Relaxed structures from a DFT study of these cases:
- an O vacancy near the interface of amorphous Al2O3 on amorphous InGaZn4O7
- an O vacancy with 2 N in place of 2 O beside it near the interface of amorphous Al2O3 on amorphous InGaZn4O7

They can include metastable forms and reference structures, such as a clean host or a free molecule. Learned potentials proposed many of the starting structures, and made any amorphous part.

A periodic cell (Al52Ga11In11N2O152Zn44, charge -2), relaxed in r2SCAN:
272
Lattice="11 0 0 0 11 0 0 0 25.5228" pbc="T T T"
Al 3.597 1.346 0.022
Zn 3.506 4.375 0.056
Zn 0.536 1.345 0.233
O 5.464 3.888 0.155
O 8.53 7.74 0.157
Al 10.645 4.567 0.335
Zn 2.177 7.004 0.448
Zn 5.051 8.63 0.401
Ga 6.604 0.482 0.521
Zn 10.47 7.895 0.486
O 6.967 9.71 0.582
In 7.522 5.788 0.695
O 3.169 8.867 0.785
Zn 8.588 2.278 1.444
O 2.963 5.594 1.432
O 5.968 7.192 1.414
O 3.927 1.862 1.673
O 10.395 1.532 1.821
O 6.841 1.352 2.115
O 7.713 3.954 2.055
O 10.837 4.453 2.117
O 0.868 7.591 2.08
In 7.728 8.433 2.144
In 5.66 3.185 2.304
Zn 4.441 6.497 2.406
O 8.621 6.551 2.516
Zn 1.338 5.655 2.616
Zn 2.362 8.904 2.672
Zn 10.732 10.888 2.831
O 9.546 9.333 2.972
O 1.683 10.692 2.99
Ga 3.053 0.96 3.065
Zn 0.326 2.761 3.172
O 4.856 4.869 3.356
In 8.929 4.797 3.63
Zn 10.533 7.695 3.565
O 3.806 7.915 3.623
O 6.971 9.583 3.682
O 2.163 2.443 3.797
O 4.427 10.971 3.791
Zn 6.354 0.611 3.857
O 5.474 2.48 4.424
O 1.943 5.484 4.471
Zn 5.243 9.001 4.458
Ga 8.682 10.011 4.64
O 10.184 3.345 4.699
O 10.321 0.153 4.809
In 3.408 3.853 4.751
Zn 5.755 5.776 4.844
O 0.983 8.418 4.833
O 9.945 6.348 5.004
Zn 2.634 7.294 5.102
O 7.574 5.019 5.279
Zn 1.072 10.367 5.293
O 7.712 0.46 5.356
O 6.398 7.414 5.568
Zn 4.387 0.654 5.651
In 0.356 4.827 5.783
Zn 9.489 1.628 5.886
Ga 8.175 6.869 5.919
O 8.952 8.68 5.899
O 4.706 4.683 6.133
O 2.546 0.326 6.161
In 6.502 3.275 6.196
O 5.064 9.817 6.236
In 10.835 8.011 6.607
O 1.927 3.63 6.657
O 3.35 7.763 6.829
Zn 6.69 10.822 6.91
Zn 1.598 1.709 7.016
O 5.492 1.496 7.065
O 8.274 2.507 7.155
Zn 5.43 8.155 7.226
O 0.647 6.233 7.434
O 0.9 9.59 7.4
Zn 3.005 9.678 7.377
O 10.785 1.518 7.585
O 8.739 6.823 7.752
Zn 4.744 5.144 8.011
Zn 2.431 6.856 8.23
O 6.305 4.045 8.269
O 6.829 9.624 8.416
Zn 9.787 2.908 8.534
Ga 2.05 3.906 8.52
Zn 4.305 1.258 8.566
O 5.646 6.791 8.567
Zn 0.135 10.875 8.609
Zn 7.093 2.335 8.771
O 2.642 2.188 8.909
Zn 7.358 5.627 8.872
Zn 10.296 5.741 8.883
O 3.923 10.389 8.988
In 8.427 8.503 9.113
O 3.178 5.191 9.173
O 0.467 4.049 9.421
O 8.868 4.482 9.409
O 9.621 10.137 9.7
O 2.432 7.865 9.823
O 5.778 1.397 9.927
Zn 5.785 10.244 10.037
O 8.661 2.029 10.097
O 10.496 7.162 10.213
O 1.24 0.035 10.253
O 7.585 7.109 10.443
Zn 5.582 7.316 10.417
Ga 8.628 0.348 10.82
In 2.917 9.715 10.759
In 2.182 1.787 10.972
Ga 1.16 7.299 10.98
Ga 8.513 3.684 11.131
Ga 5.5 2.514 11.339
Zn 3.523 5.145 11.261
O 4.818 8.911 11.258
O 7.269 10.295 11.332
O 6.694 3.931 11.382
Zn 0.427 4.492 11.366
Zn 10.901 10.021 11.359
O 3.797 3.208 11.517
Zn 9.072 6.942 11.676
O 9.625 5 11.935
O 1.755 5.83 11.994
O 5.024 6.167 11.985
O 1.217 8.816 12.028
O 3.295 0.433 12.126
O 0.658 2.693 12.098
O 9.794 0.294 12.261
Zn 6.552 5.298 12.805
O 9.394 8.472 12.817
O 8.536 2.576 12.855
O 5.743 1.569 12.985
Zn 4.798 7.915 12.961
Zn 7.787 9.524 13.031
Ga 10.236 1.891 13.098
Al 4.269 0.625 13.56
Zn 0.093 8.493 13.668
O 3.093 7.621 13.849
Zn 9.728 5.38 13.889
O 7.944 6.105 13.891
Ga 7.179 2.257 14.041
Zn 4.335 3.413 13.953
Zn 1.456 2.957 14.053
Al 2.193 6.1 14.082
O 6.378 8.345 14.11
N 2.742 4.346 14.223
O 6.255 3.899 14.343
O 4.299 9.998 14.273
O 0.363 1.29 14.396
O 0.379 6.629 14.381
O 10.497 3.743 14.459
O 7.198 10.683 14.577
O 1.232 9.659 14.744
O 3.971 1.67 14.939
Al 2.881 9.031 14.892
Al 7.359 7.237 15.119
Al 5.79 9.771 15.261
Al 0.324 10.964 15.508
O 7.891 1.869 15.751
O 9.659 10.252 15.863
Al 8.113 0.139 15.995
Al 6.141 4.581 16.031
N 2.336 6.133 16.096
O 6.162 6.342 16.114
Al 10.753 3.755 16.163
Al 2.839 4.322 16.18
Al 0.595 6.636 16.192
O 1.437 3.184 16.345
O 4.607 3.716 16.349
O 8.752 7.485 16.27
O 5.38 0.128 16.55
O 3.197 8.881 16.574
Al 4.664 1.8 16.681
O 10.409 5.43 16.745
O 6.394 8.854 16.673
O 7.706 4.308 16.824
O 0.347 8.211 17.019
Al 9.675 8.833 16.974
O 0.778 0.471 17.063
O 9.883 2.83 17.301
Al 8.003 2.604 17.467
Al 8.763 5.582 17.539
Al 1.528 1.913 17.588
Al 3.223 6.297 17.701
O 7.736 10.963 17.736
O 3.263 1.525 17.829
Al 6.208 7.406 17.756
Al 1.944 8.834 17.757
O 6.166 2.431 17.953
Al 6.042 10.248 17.972
O 2.945 4.595 18.069
O 4.851 6.443 18.416
O 7.59 6.539 18.512
O 9.499 9.441 18.648
O 2.308 7.365 18.677
O 2.172 10.128 18.894
O 1.05 2.835 19.032
O 5.777 8.776 19.007
O 8.702 1.934 19.099
Al 10.147 3.084 19.144
O 9.189 4.652 19.092
Al 8.913 0.158 19.217
O 5.107 0.18 19.333
Al 3.344 0.433 19.254
Al 5.711 2.997 19.558
Al 2.439 4.08 19.669
O 6.389 4.612 19.994
O 3.926 2.968 20.108
O 1.04 5.342 20.06
Al 8.073 5.621 20.11
Al 5.132 5.843 20.074
Al 9.946 8.551 20.078
O 0.658 8.455 20.24
O 10.637 0.293 20.266
Al 1.88 7.032 20.368
O 9.186 7.061 20.402
Al 1.155 10.195 20.45
O 7.751 10.758 20.539
O 3.519 5.495 20.636
Al 4.958 8.597 20.563
O 2.448 0.453 20.817
Al 6.112 0.303 20.878
O 10.421 3.071 20.979
O 3.249 8.312 21.001
O 5.987 2.052 21.059
O 5.805 7.103 21.143
Al 0.435 4.44 21.427
O 5.289 9.927 21.646
Al 10.708 1.461 21.679
O 9.495 9.203 21.665
Al 4.401 2.563 21.82
O 2.06 3.814 21.953
O 8.327 5.546 21.976
O 1.784 6.638 22.151
Al 8.981 7.298 22.163
Al 8.382 10.485 22.234
O 0.911 10.114 22.387
O 9.204 1.127 22.533
Al 3.224 5.303 22.489
Al 2.34 0.336 22.602
O 4.008 1.114 22.746
O 4.683 4.047 22.782
Al 2.946 8.043 22.775
O 6.801 0.322 22.947
O 1.056 1.646 22.905
O 10.695 4.862 22.976
O 7.586 7.938 22.98
O 4.182 6.789 23.137
Al 5.942 7.193 23.07
O 10.399 7.495 23.245
Al 8.868 4.606 23.343
O 7.493 3.371 23.38
Al 10.577 9.311 23.386
Al 5.043 10.524 23.382
O 3.234 9.825 23.474
Al 7.861 1.658 23.552
Al 1.618 3.259 23.737
Al 0.774 6.358 23.679
O 8.915 9.944 23.904
Al 5.985 4.207 24.005
O 2.231 5.056 24.056
O 5.715 8.84 24.094
O 6.529 5.858 24.169
O 1.92 7.842 24.246
Al 7.663 8.866 24.562
O 3.015 2.727 24.701
Al 2.084 9.564 25.011
O 5.02 0.389 25.069
O 0.375 3.16 25.077
O 9.027 4.717 25.12
O 0.263 9.51 25.089
O 7.963 1.465 25.27
O 2.141 0.335 25.408
O 0.298 6.143 25.426

A periodic cell (Al52Ga11In11N2O152Zn44), relaxed in r2SCAN:
272
Lattice="11 0 0 0 11 0 0 0 25.5228" pbc="T T T"
Al 3.635 1.365 0.048
Zn 3.575 4.421 0.053
Zn 0.569 1.347 0.225
O 5.54 3.933 0.174
O 8.556 7.737 0.161
Al 10.696 4.586 0.363
Zn 2.222 6.998 0.412
Zn 5.086 8.635 0.377
Ga 6.66 0.5 0.521
Zn 10.509 7.908 0.453
O 7.013 9.73 0.577
In 7.554 5.801 0.665
O 3.209 8.853 0.8
Zn 8.62 2.311 1.443
O 2.972 5.607 1.448
O 6 7.187 1.425
O 3.943 1.884 1.709
O 10.422 1.56 1.839
O 6.868 1.37 2.127
O 7.757 3.988 2.074
O 0.866 7.601 2.097
In 7.739 8.437 2.111
O 10.848 4.474 2.154
In 5.694 3.199 2.275
Zn 4.444 6.528 2.384
Zn 1.347 5.702 2.615
O 8.706 6.602 2.575
Zn 2.349 8.906 2.649
Zn 10.714 10.885 2.803
O 9.523 9.359 2.934
Ga 3.023 0.955 3.047
O 1.656 10.685 2.995
Zn 0.322 2.776 3.181
O 4.846 4.877 3.312
Zn 10.46 7.673 3.539
O 3.759 7.893 3.638
O 6.916 9.563 3.625
In 8.948 4.816 3.651
Zn 6.267 0.608 3.836
O 2.144 2.431 3.819
O 4.37 10.98 3.817
O 5.451 2.513 4.371
Zn 5.243 8.938 4.438
O 1.929 5.441 4.478
Ga 8.61 9.995 4.578
O 10.181 3.342 4.722
In 3.419 3.839 4.665
O 10.243 0.144 4.782
Zn 5.702 5.759 4.816
O 0.88 8.336 4.863
O 9.959 6.26 5.064
Zn 2.571 7.289 5.102
O 7.628 0.42 5.312
O 7.533 5.025 5.253
Zn 0.929 10.27 5.3
O 6.294 7.388 5.563
Zn 4.236 0.516 5.696
O 8.887 8.599 5.748
Zn 9.396 1.58 5.849
In 0.362 4.8 5.807
Ga 8.064 6.848 5.906
O 4.638 4.66 6.094
O 2.383 0.242 6.176
In 6.415 3.245 6.153
O 5.021 9.763 6.185
In 10.683 7.864 6.628
O 1.806 3.605 6.743
O 3.218 7.707 6.869
Zn 6.604 10.827 6.874
O 5.338 1.472 7.039
Zn 1.505 1.677 7.034
O 8.119 2.4 7.084
Zn 5.289 8.178 7.252
O 0.712 9.477 7.385
Zn 2.76 9.588 7.39
O 0.549 6.129 7.524
O 10.663 1.501 7.56
O 8.713 6.873 7.704
Zn 4.743 5.162 7.968
O 6.298 4.056 8.188
Zn 2.339 6.764 8.284
O 6.687 9.678 8.411
Zn 9.563 2.803 8.451
O 5.669 6.797 8.519
Zn 4.163 1.123 8.563
Ga 2.019 3.836 8.62
Zn 0.004 10.833 8.556
Zn 6.851 2.292 8.752
O 2.506 2.065 8.854
Zn 7.392 5.567 8.876
O 3.803 10.235 8.894
O 3.212 5.118 9.123
Zn 10.392 5.606 9.145
In 8.18 8.44 9.076
O 8.89 4.386 9.335
O 9.467 10.002 9.532
O 0.596 4.062 9.724
O 5.582 1.365 9.935
O 8.456 1.945 9.969
O 2.398 7.589 9.972
Zn 5.646 10.249 10.077
O 1.135 10.878 10.138
O 7.578 6.999 10.428
Zn 5.553 7.238 10.396
O 10.509 6.954 10.523
Ga 8.538 0.258 10.667
In 2.818 9.562 10.675
In 2.009 1.657 10.922
Ga 8.357 3.511 11.096
Zn 3.497 5.089 11.221
Ga 1.167 7.155 11.24
O 4.776 8.834 11.2
Zn 10.722 9.695 11.17
O 6.55 3.859 11.281
O 7.157 10.332 11.318
Ga 5.3 2.482 11.382
O 3.577 3.165 11.401
Zn 0.334 4.404 11.704
O 3.353 0.292 11.802
O 9.887 0.272 11.883
O 4.948 6.146 11.948
Zn 8.974 6.893 11.888
O 9.448 4.729 11.954
O 1.22 8.807 12.039
O 0.634 2.549 12.225
O 1.81 5.706 12.337
O 9.39 8.727 12.625
Zn 6.405 5.227 12.785
O 8.38 2.328 12.857
Zn 4.833 7.9 12.945
Ga 10.078 1.678 12.963
Zn 7.728 9.633 13.014
O 5.472 1.685 13.1
Al 4.001 0.606 13.374
O 7.954 6.356 13.543
Zn 10.993 8.817 13.677
Zn 8.973 4.632 13.89
O 3.132 7.756 13.852
Al 2.009 6.433 14.076
O 6.377 8.488 14.076
O 2.977 1.722 14.216
Zn 1.29 2.587 14.169
Ga 7.05 2.128 14.305
Zn 4.242 3.135 14.321
O 7.048 4.064 14.253
O 0.318 7.027 14.269
O 10.705 4.021 14.436
O 4.253 10.154 14.379
O 10.899 1.244 14.49
O 7.194 10.861 14.634
O 1.305 9.808 14.808
Al 7.502 7.339 14.959
Al 2.905 9.096 14.959
N 4.371 4.774 15.215
Al 5.813 9.845 15.274
Al 0.324 0.027 15.61
O 5.648 2.511 15.683
Al 6.175 4.572 15.77
O 8.21 1.867 15.863
N 1.999 6.076 15.931
O 6.523 6.356 16.045
Al 0.3 6.827 16.027
O 8.906 7.773 15.957
O 9.732 10.321 15.992
Al 8.209 0.165 16.063
Al 10.906 4.014 16.146
O 1.591 3.259 16.175
Al 2.878 4.513 16.192
O 3.192 8.502 16.606
O 6.441 8.853 16.65
O 10.265 5.593 16.731
O 5.315 10.988 16.667
O 7.608 4.245 16.93
Al 9.675 8.895 17.024
O 0.944 0.611 17.063
Al 5.115 1.663 17.11
O 0.348 8.298 17.061
O 10.046 3.096 17.304
Al 3.323 6.602 17.381
Al 1.737 2.035 17.497
Al 8.164 2.632 17.485
Al 8.743 5.384 17.638
Al 6.385 7.351 17.637
O 3.447 1.609 17.843
Al 1.909 8.774 17.835
O 7.748 10.917 17.779
O 3.174 4.745 17.914
Al 6.126 10.127 18.013
O 6.314 2.4 18.229
O 4.935 6.529 18.263
O 7.754 6.577 18.496
O 2.35 7.286 18.643
O 9.523 9.438 18.711
O 1.245 2.959 18.917
O 2.253 10.133 18.85
O 8.948 1.884 18.993
Al 10.322 3.111 19.118
O 5.91 8.73 19.056
Al 8.976 0.139 19.238
Al 3.4 0.435 19.242
O 9.213 4.595 19.209
O 5.154 0.154 19.341
Al 2.583 4.214 19.5
Al 5.803 3.123 19.724
O 6.45 4.746 20.033
Al 5.178 5.98 19.965
O 3.998 3.103 20.099
O 1.155 5.309 20.055
Al 10.032 8.548 20.113
Al 8.148 5.662 20.17
O 0.754 8.456 20.197
O 10.723 0.262 20.296
Al 2.009 6.999 20.351
Al 1.236 10.191 20.446
O 9.274 7.064 20.456
O 3.581 5.597 20.588
Al 5.038 8.662 20.584
O 7.804 10.839 20.578
O 2.513 0.467 20.806
Al 6.148 0.366 20.878
O 10.618 3.024 20.936
O 3.31 8.362 20.992
O 5.966 2.097 21.16
O 5.846 7.152 21.154
Al 0.609 4.385 21.43
Al 10.787 1.435 21.695
O 9.564 9.221 21.692
O 5.339 9.995 21.67
Al 4.31 2.64 21.849
O 2.226 3.788 22.038
O 8.392 5.57 22.038
O 1.848 6.641 22.144
Al 9.037 7.314 22.202
Al 8.436 10.509 22.257
O 0.992 10.103 22.393
Al 3.31 5.347 22.5
Al 2.394 0.347 22.604
O 9.27 1.155 22.553
O 4.015 1.163 22.787
O 4.74 4.104 22.805
Al 2.99 8.086 22.765
O 6.865 0.339 23.011
O 1.111 1.645 22.951
O 10.807 4.815 22.967
O 7.633 7.971 22.983
O 4.227 6.839 23.147
Al 5.988 7.224 23.061
O 10.455 7.497 23.278
O 7.57 3.395 23.403
Al 8.975 4.596 23.351
Al 10.637 9.323 23.389
Al 5.097 10.574 23.4
O 3.29 9.857 23.502
Al 7.923 1.68 23.572
Al 0.841 6.363 23.674
Al 1.677 3.282 23.783
O 8.979 9.957 23.926
Al 6.055 4.236 23.998
O 2.298 5.104 24.09
O 5.764 8.869 24.099
O 6.557 5.897 24.193
O 1.958 7.872 24.237
Al 7.704 8.892 24.557
O 3.067 2.76 24.754
Al 2.134 9.583 25.021
O 5.063 0.42 25.101
O 0.432 3.176 25.126
O 9.088 4.732 25.136
O 0.311 9.535 25.107
O 8.027 1.491 25.296
O 0.348 6.154 25.435
O 2.187 0.342 25.486

A periodic cell (Al52Ga11In11N2O152Zn44, charge +1, net moment 1 μB), relaxed in r2SCAN:
272
Lattice="11 0 0 0 11 0 0 0 25.5228" pbc="T T T"
O 2.193 0.345 0.002
Al 3.636 1.375 0.058
Zn 3.585 4.405 0.054
O 5.528 3.873 0.157
O 8.595 7.785 0.194
Zn 0.576 1.343 0.258
Al 10.725 4.59 0.36
Zn 2.255 7.006 0.4
Zn 5.104 8.665 0.406
Ga 6.655 0.524 0.523
Zn 10.546 7.926 0.462
O 7.011 9.752 0.602
In 7.606 5.83 0.671
O 3.217 8.867 0.794
O 3.001 5.614 1.436
O 6.033 7.209 1.431
Zn 8.638 2.307 1.458
O 3.956 1.885 1.719
O 10.433 1.554 1.865
O 6.883 1.371 2.138
O 7.778 3.997 2.062
O 10.879 4.479 2.147
O 0.885 7.606 2.095
In 7.76 8.456 2.14
In 5.721 3.203 2.269
Zn 4.481 6.528 2.378
Zn 1.375 5.704 2.605
O 8.723 6.603 2.577
Zn 2.37 8.91 2.647
Zn 10.728 10.896 2.854
O 9.543 9.361 2.986
O 1.674 10.681 3.041
Ga 3.047 0.948 3.059
Zn 0.344 2.784 3.184
O 4.883 4.883 3.314
Zn 10.486 7.67 3.541
O 3.791 7.896 3.625
In 8.955 4.817 3.656
O 6.943 9.568 3.67
O 2.164 2.423 3.829
O 4.401 10.978 3.829
Zn 6.307 0.612 3.859
O 5.488 2.515 4.376
O 1.956 5.43 4.47
Zn 5.259 8.937 4.457
In 3.459 3.828 4.635
Ga 8.638 9.988 4.635
O 10.199 3.351 4.714
O 10.274 0.143 4.837
Zn 5.731 5.747 4.844
O 0.917 8.345 4.864
O 9.972 6.277 5.068
Zn 2.604 7.279 5.077
O 7.558 5.01 5.274
Zn 0.983 10.279 5.312
O 7.65 0.411 5.372
O 6.341 7.375 5.585
Zn 4.276 0.507 5.703
In 0.383 4.788 5.78
O 8.912 8.604 5.824
Zn 9.421 1.554 5.93
Ga 8.111 6.833 5.94
O 4.636 4.642 6.097
O 2.43 0.24 6.221
In 6.45 3.227 6.171
O 5.022 9.736 6.22
In 10.743 7.882 6.62
O 1.785 3.561 6.763
O 3.252 7.69 6.84
Zn 6.622 10.764 6.912
O 5.383 1.442 7.043
Zn 1.493 1.637 7.054
O 8.185 2.451 7.129
Zn 5.351 8.124 7.256
O 0.759 9.475 7.435
Zn 2.83 9.565 7.405
O 0.568 6.108 7.495
O 10.689 1.461 7.641
O 8.737 6.825 7.752
Zn 4.679 5.078 7.981
O 6.262 4.021 8.2
Zn 2.368 6.73 8.22
O 6.738 9.552 8.414
Zn 4.17 1.173 8.539
O 5.574 6.719 8.538
Zn 9.644 2.819 8.551
Ga 1.925 3.813 8.617
Zn 0.011 10.78 8.657
Zn 6.934 2.299 8.772
Zn 7.312 5.561 8.893
O 3.84 10.274 8.928
O 2.546 2.111 8.988
Zn 10.264 5.637 9.009
O 3.14 5.063 9.174
In 8.33 8.43 9.156
O 8.813 4.404 9.406
O 0.433 4.001 9.635
O 9.488 10.052 9.681
O 5.571 1.43 9.908
O 2.373 7.635 9.858
O 8.498 1.96 10.024
Zn 5.658 10.241 9.988
O 1.156 10.89 10.229
O 10.354 7.045 10.348
O 7.497 7.008 10.429
Zn 5.508 7.256 10.377
In 2.833 9.57 10.69
Ga 8.594 0.304 10.812
In 2.043 1.62 10.998
Ga 1.021 7.282 11.014
Ga 8.399 3.519 11.145
Zn 3.423 5.125 11.178
O 4.783 8.837 11.234
O 6.587 3.86 11.316
O 7.047 10.54 11.313
Ga 5.402 2.44 11.404
Zn 10.82 9.851 11.54
Zn 0.305 4.334 11.607
O 3.725 3.243 11.777
Zn 8.92 6.845 11.818
O 3.412 0.301 11.88
O 9.928 0.428 12.033
O 9.475 4.768 12.037
O 4.88 6.123 11.953
O 1.296 8.775 12.03
O 1.606 5.803 12.141
O 0.809 2.594 12.338
O 9.123 8.78 12.44
Zn 6.415 5.25 12.712
O 8.38 2.312 12.864
Zn 4.662 7.84 12.921
Zn 7.365 9.533 12.858
O 5.588 1.611 13.129
Ga 10.149 1.808 13.234
Al 4.126 0.526 13.441
O 7.891 6.349 13.503
Zn 4.126 3.305 13.799
Al 1.62 6.576 13.792
O 3.017 7.621 13.925
Zn 8.931 4.643 13.992
O 6.225 8.375 14.079
Zn 1.498 2.236 14.22
Ga 7.07 2.18 14.239
O 0.163 7.51 14.194
Zn 9.818 8.848 14.16
O 0.262 0.738 14.33
O 6.991 4.076 14.27
O 3.258 1.67 14.39
O 10.409 3.369 14.389
O 4.248 10.022 14.417
O 7.219 10.678 14.641
Al 7.339 7.233 14.927
Al 3.017 8.903 15.102
N 4.312 4.62 15.171
Al 5.828 9.747 15.308
N 1.338 5.567 15.362
O 8.787 7.952 15.696
O 8.178 1.802 15.812
O 5.562 2.658 15.799
Al 0.048 4.126 15.821
Al 6.172 4.458 15.829
Al 10.957 6.76 15.761
O 9.706 5.543 15.932
O 1.669 9.691 15.902
O 9.799 10.183 15.948
Al 0.43 10.956 15.851
Al 8.255 0.084 15.994
O 1.684 3.124 16.082
Al 2.696 4.595 16.067
O 6.428 6.257 16.069
O 3.388 8.015 16.602
O 6.454 8.772 16.694
O 5.32 10.935 16.651
O 7.525 4.079 17.049
Al 4.971 1.603 17.054
O 0.145 7.92 17.107
Al 9.574 8.748 17.074
O 0.512 0.891 17.256
O 10.316 3.709 17.338
Al 1.69 2.075 17.524
Al 7.839 2.396 17.491
Al 8.931 5.051 17.541
Al 1.832 8.683 17.555
Al 3.586 6.654 17.744
Al 6.534 7.263 17.697
O 7.759 10.963 17.717
O 3.351 1.473 17.811
O 3.075 4.934 17.764
Al 6.158 10.086 18.025
O 6.189 2.228 18.277
O 8.035 6.511 18.26
O 5.145 6.433 18.474
O 9.068 1.928 18.728
O 2.324 7.345 18.669
O 9.499 9.451 18.683
O 2.121 10.023 18.697
O 1.35 3.044 18.928
Al 3.33 0.248 19.149
Al 10.41 3.183 19.053
O 6.067 8.678 19.101
Al 9.051 0.199 19.197
O 5.087 0.003 19.321
O 9.288 4.582 19.294
Al 2.596 4.307 19.455
Al 5.795 3.132 19.72
O 4.016 3.225 20.001
O 6.551 4.716 20.059
O 1.171 5.343 20.075
Al 8.229 5.639 20.149
Al 9.959 8.574 20.123
O 10.681 0.257 20.248
Al 5.271 5.92 20.181
O 0.674 8.424 20.261
Al 1.962 7.06 20.374
Al 1.176 10.15 20.376
O 9.107 7.152 20.454
O 7.813 10.967 20.515
O 3.598 5.633 20.582
Al 5.101 8.65 20.601
O 2.482 0.376 20.709
Al 6.114 0.376 20.84
O 10.679 2.975 20.874
O 3.346 8.379 20.983
O 5.881 2.092 21.121
O 5.897 7.159 21.253
Al 0.654 4.332 21.409
Al 10.801 1.41 21.681
O 9.502 9.263 21.687
O 5.394 9.988 21.679
Al 4.21 2.699 21.802
O 2.306 3.756 22.015
O 8.465 5.556 22.041
O 1.879 6.66 22.151
Al 9.007 7.31 22.224
Al 8.415 10.572 22.234
O 0.94 10.145 22.347
Al 2.384 0.333 22.534
O 9.279 1.192 22.541
Al 3.32 5.369 22.522
O 3.98 1.173 22.698
O 4.768 4.137 22.764
Al 3.013 8.104 22.769
O 1.131 1.654 22.909
O 6.868 0.384 22.994
O 10.867 4.761 22.954
O 7.65 7.941 23.079
O 4.234 6.853 23.174
Al 5.994 7.245 23.152
O 10.47 7.51 23.234
Al 9.02 4.573 23.349
O 7.587 3.406 23.4
Al 10.617 9.347 23.372
Al 5.1 10.604 23.388
O 3.274 9.882 23.475
Al 7.938 1.697 23.586
Al 0.853 6.378 23.664
Al 1.677 3.276 23.779
O 8.968 10.003 23.915
Al 6.063 4.226 24
O 2.305 5.096 24.076
O 5.759 8.904 24.115
O 6.546 5.888 24.243
O 1.969 7.889 24.234
Al 7.729 8.93 24.591
O 3.075 2.753 24.732
Al 2.136 9.6 25.018
O 5.067 0.454 25.074
O 0.444 3.164 25.131
O 9.121 4.746 25.126
O 0.313 9.553 25.08
O 8.037 1.502 25.306
O 0.367 6.163 25.42
